Relaxed structures from a DFT study of interstitial H in amorphous InGaZnO4 of low density (4.75 g/cm³)

They can include metastable forms and reference structures, such as a clean host or a free molecule. Learned potentials proposed many of the starting structures, and made any amorphous part.

A periodic cell (24 Ga, 1 H, 24 In, 96 O and 24 Zn atoms, charge -1), relaxed in HSE06:
169
Lattice="13.7357 0 0 0 13.7357 0 0 0 13.7357" pbc="T T T"
In 13.111 1.048 0.016
Ga 3.165 6.186 -0.001
O 13.146 3.306 0.102
O 9.223 9.615 0.1
Ga 9.744 1.901 0.17
Ga 9.378 5.1 0.21
Ga 13.172 11.665 0.213
O 7.917 1.313 0.317
O 6.607 7.495 0.318
O 9.147 12.529 0.338
Zn 2.671 9.466 0.422
Ga 6.283 5.704 0.489
Zn 5.16 8.555 0.746
O 6.43 11.935 0.806
In 1.494 3.646 0.894
O 10.259 3.574 0.858
O 11.975 12.855 0.907
Zn 8.336 8.099 0.979
In 4.236 1.92 1.107
O 1.046 11.493 1.055
O 2.013 5.688 1.327
O 9.218 6.437 1.448
O 0.986 8.83 1.385
O 4.013 13.534 1.431
In 8.364 10.99 1.491
Zn 2.042 13.192 1.524
O 0.575 0.772 1.639
Ga 12.102 3.9 1.578
In 0.166 6.492 1.789
O 4.135 9.727 1.809
O 11.833 5.711 1.855
O 9.93 1.068 2.031
O 2.772 2.793 2.248
Zn 7.917 0.937 2.303
O 6.387 5.396 2.321
Ga 10.733 13.191 2.261
O 0.171 4.205 2.433
O 7.79 9.301 2.491
Zn 5.493 12.44 2.558
O 5.311 2.64 2.923
O 8.176 2.801 2.894
Ga 10.361 6.144 2.868
In 0.902 10.414 2.919
O 9.786 11.738 2.885
O 11.75 2.894 3.103
Ga 6.712 3.794 3.146
O 6.685 13.722 3.323
Zn 0.053 0.038 3.407
Ga 9.932 2.839 3.471
O 1.506 12.456 3.519
Zn 3.619 3.75 3.629
Ga 4.054 9.74 3.626
O 12.723 10.142 3.649
O 0.078 7.088 3.713
O 11.928 13.147 3.719
O 10.522 7.64 3.892
O 9.742 4.766 3.979
In 5.885 6.546 4.016
Zn 12.375 8.322 4.036
Zn 8.693 8.681 4.028
O 4.592 11.458 3.993
In 13.635 3.204 4.17
O 4.118 5.464 4.233
Zn 5.563 1.114 4.343
O 4.59 8.147 4.349
O 2.292 9.759 4.387
In 11.099 11.167 4.393
O 7.77 7.047 4.636
Zn 3.055 6.959 4.678
O 6.796 4.59 4.899
O 3.806 0.551 5.004
O 13.539 1.314 4.978
O 9.966 1.726 4.957
In 3.012 12.431 4.976
Zn 11.581 0.678 5.148
O 2.458 3.081 5.214
Ga 8.529 5.401 5.253
O 9.752 9.716 5.381
Ga 0.006 6.434 5.481
O 13.392 4.627 5.592
H 2.377 3.847 5.794
O 1.725 6.842 5.942
O 5.51 2.176 5.995
O 12.492 7.696 5.991
In 10.491 7.894 6.249
Ga 3.527 1.817 6.345
O 11.115 11.929 6.268
Zn 2.066 9.683 6.382
Ga 6.533 3.563 6.494
O 8.399 3.743 6.711
O 9.42 6.214 6.657
O 2.503 11.534 6.74
Zn 0.276 0.945 6.866
In 9.726 2.176 6.93
O 11.418 0.844 7.16
Zn 9.961 10.678 7.213
O 2.215 0.701 7.34
Zn 13.128 4.07 7.436
O 11.155 3.624 7.7
O 13.534 12.905 7.663
O 3.475 2.933 7.83
Ga 11.717 12.837 7.793
O 6.053 4.375 8.044
In 2.171 6.707 8.02
O 1.88 8.773 7.991
O 10.044 8.954 8.036
O 0.171 5.706 8.137
O 13.715 2.372 8.281
In 9.715 5.02 8.288
In 1.712 12.543 8.392
In 3.993 4.78 8.678
O 10.334 11.911 8.718
O 9.513 1.676 8.975
In 11.711 1.993 9.113
In 2.035 2.136 9.098
O 11.027 6.31 9.321
Ga 12.888 6.321 9.489
Ga 6.72 3.907 9.725
O 12.969 8.185 9.663
In 10.911 8.389 9.731
O 8.46 4.533 9.847
O 1.623 11.1 9.915
O 11.783 13.723 9.933
O 1.514 0.24 10.043
O 2.221 4.06 10.045
In 1.123 9.051 9.974
O 1.842 7.091 10.162
O 6.809 2.098 10.292
Ga 10.276 12.634 10.371
Ga 8.574 1.544 10.526
O 5.154 4.498 10.506
O 11.539 3.258 10.678
Zn 13.472 0.008 10.818
O 3.541 1.835 10.836
Ga 1.467 5.494 10.93
O 13.331 5.445 11.125
O 8.823 13.527 11.141
Zn 9.891 4.122 11.204
Zn 5.319 1.195 11.251
O 10.919 8.387 11.745
O 10.705 11.47 11.761
Ga 2.176 1.154 11.941
O 0.311 1.648 11.927
Zn 12.957 3.51 11.867
In 1.777 11.555 11.938
In 3.913 3.726 12.002
O 5.798 13.24 12.025
O 8.952 2.574 12.06
O 0.923 9.564 12.109
Zn 11.814 6.639 12.432
O 13.636 12.599 12.43
O 2.312 5.102 12.491
O 10.329 5.501 12.46
O 2.651 13.317 12.732
Ga 10.653 9.878 12.769
O 3.451 10.739 12.895
O 11.152 1.074 13.05
Zn 7.179 2.867 13.031
In 7.561 13.217 13.027
O 5.337 2.337 13.056
Zn 10.715 12.928 13.052
O 2.637 2.442 13.317
In 4.524 12.361 13.424
O 7.627 4.667 13.53
O 3.605 7.879 13.53
Ga 13.729 8.854 13.51
O 13.221 7.128 13.595
O 4.664 5.08 13.662
O 12.291 10.056 13.732

A periodic cell (24 Ga, 24 In, 96 O and 24 Zn atoms), relaxed in r2SCAN:
168
Lattice="13.7357 0 0 0 13.7357 0 0 0 13.7357" pbc="T T T"
In 13.102 0.988 0.018
O 9.212 9.596 0.046
O 4.62 5.093 0.065
Ga 9.772 1.883 0.196
O 13.107 3.211 0.245
Ga 13.143 11.669 0.157
O 7.944 1.277 0.264
Ga 9.367 5.017 0.292
O 6.616 7.481 0.298
O 9.186 12.492 0.291
Zn 2.675 9.45 0.42
Ga 6.273 5.705 0.548
Zn 5.14 8.479 0.746
O 6.446 11.947 0.812
O 1.83 5.568 0.924
O 11.984 12.883 0.88
O 10.219 3.524 1.001
Zn 8.341 8.094 0.953
O 1.041 11.487 0.966
In 1.426 3.489 1.051
In 4.197 1.938 1.279
O 0.966 8.793 1.311
O 9.325 6.489 1.395
Zn 2.057 13.187 1.449
In 8.384 10.979 1.461
O 4.028 13.548 1.511
O 0.638 0.81 1.625
In 0.172 6.521 1.659
Ga 12.209 3.789 1.832
O 11.924 5.632 1.846
O 4.101 9.553 1.867
O 9.878 0.999 1.994
Zn 7.894 0.9 2.24
Ga 10.732 13.16 2.251
O 6.412 5.472 2.386
O 7.815 9.288 2.473
O 2.686 2.783 2.557
O 0.219 4.131 2.624
Zn 5.518 12.414 2.578
O 8.097 2.788 2.813
Ga 10.466 6.177 2.81
In 0.916 10.414 2.829
O 9.828 11.679 2.878
O 5.294 2.712 2.98
O 11.674 2.688 3.174
Ga 6.718 3.85 3.181
O 6.696 13.72 3.31
Ga 9.848 2.867 3.358
O 1.536 12.443 3.43
Zn 0.062 13.721 3.356
O 0.195 7.076 3.619
O 12.767 10.115 3.626
Ga 4.036 9.685 3.677
O 11.919 13.195 3.72
O 9.724 4.801 3.842
Zn 3.776 3.724 3.929
O 10.672 7.609 3.922
In 5.863 6.664 4.048
Zn 8.764 8.805 4.02
O 4.608 11.41 3.952
Zn 12.53 8.313 4.078
In 0.899 3.034 4.254
O 2.248 9.764 4.328
Zn 5.653 1.126 4.366
O 4.166 5.529 4.384
In 11.165 11.192 4.41
O 7.792 7.184 4.557
O 4.544 8.188 4.611
Zn 11.715 1.219 4.713
O 13.693 1.271 4.911
O 9.865 1.751 4.884
O 6.918 4.643 4.94
In 3.046 12.457 4.896
O 3.923 0.521 5.013
Ga 8.561 5.572 5.057
Zn 3.103 6.927 5.111
Ga 0.085 6.133 5.188
O 2.616 3.103 5.399
O 13.45 4.379 5.392
O 9.832 9.677 5.388
O 5.51 2.301 5.896
O 12.666 7.422 6.047
O 1.601 6.606 6.136
In 10.606 7.807 6.189
Zn 1.953 9.841 6.228
Ga 3.547 1.779 6.338
O 11.553 11.482 6.367
Ga 6.558 3.6 6.514
O 9.471 6.118 6.544
O 2.592 11.595 6.687
Zn 0.191 0.849 6.813
In 9.701 1.986 6.897
O 11.458 0.768 7.048
O 8.324 3.517 6.992
Zn 13.037 3.881 7.166
O 2.133 0.676 7.262
Zn 10.174 10.494 7.317
Ga 11.771 12.767 7.64
O 11.106 3.511 7.657
O 1.389 9.137 7.794
In 0.472 7.282 7.858
O 13.557 12.958 7.895
O 10.139 8.734 8.021
O 3.799 2.468 8.056
O 6.004 4.474 8.057
O 13.666 2.31 8.241
In 9.589 4.882 8.177
O 13.366 5.413 8.294
In 1.796 12.529 8.372
O 10.334 11.985 8.618
In 4.073 4.325 8.842
O 9.554 1.598 9.016
In 1.961 2.06 8.996
In 11.703 1.912 9.074
O 2.128 4.221 9.431
O 13.059 8.336 9.379
O 10.813 6.034 9.552
Ga 6.769 3.879 9.738
O 1.803 7.158 9.679
In 11.092 8.118 9.698
Ga 12.392 5.109 9.785
O 8.445 4.535 9.863
In 1.169 9.177 9.954
O 1.84 11.166 9.961
O 11.763 0.073 10.107
O 1.601 0.268 10.106
O 6.804 2.071 10.299
Ga 10.288 12.652 10.304
Ga 8.575 1.515 10.545
O 11.702 3.485 10.535
O 5.247 4.463 10.594
Ga 1.545 5.601 10.561
Zn 13.528 0.016 10.761
O 3.524 2.022 10.924
O 8.816 13.495 11.137
Zn 9.856 4.163 11.181
O 13.567 5.23 11.217
Zn 5.288 1.226 11.273
O 10.916 8.388 11.712
O 10.727 11.489 11.699
O 0.346 1.708 11.95
Ga 2.199 1.231 11.987
O 8.991 2.602 12.036
Zn 13.089 3.478 12.02
O 2.656 5.273 11.977
In 1.823 11.622 11.991
O 5.779 13.268 12.008
O 0.943 9.606 12.07
In 4.081 3.733 12.201
O 13.657 12.665 12.422
O 10.331 5.405 12.535
Zn 11.546 6.775 12.661
Ga 10.618 9.91 12.69
O 2.661 13.405 12.827
O 11.157 1.107 12.995
O 3.463 10.785 12.988
Zn 10.714 12.966 12.972
In 7.579 13.181 12.978
Zn 7.209 2.84 13.065
O 5.369 2.297 13.181
Ga 13.704 8.889 13.432
O 2.678 2.497 13.457
Ga 3.111 6.194 13.515
O 13.125 7.187 13.53
O 3.588 7.891 13.454
In 4.557 12.42 13.47
O 7.605 4.641 13.599
O 12.261 10.075 13.675
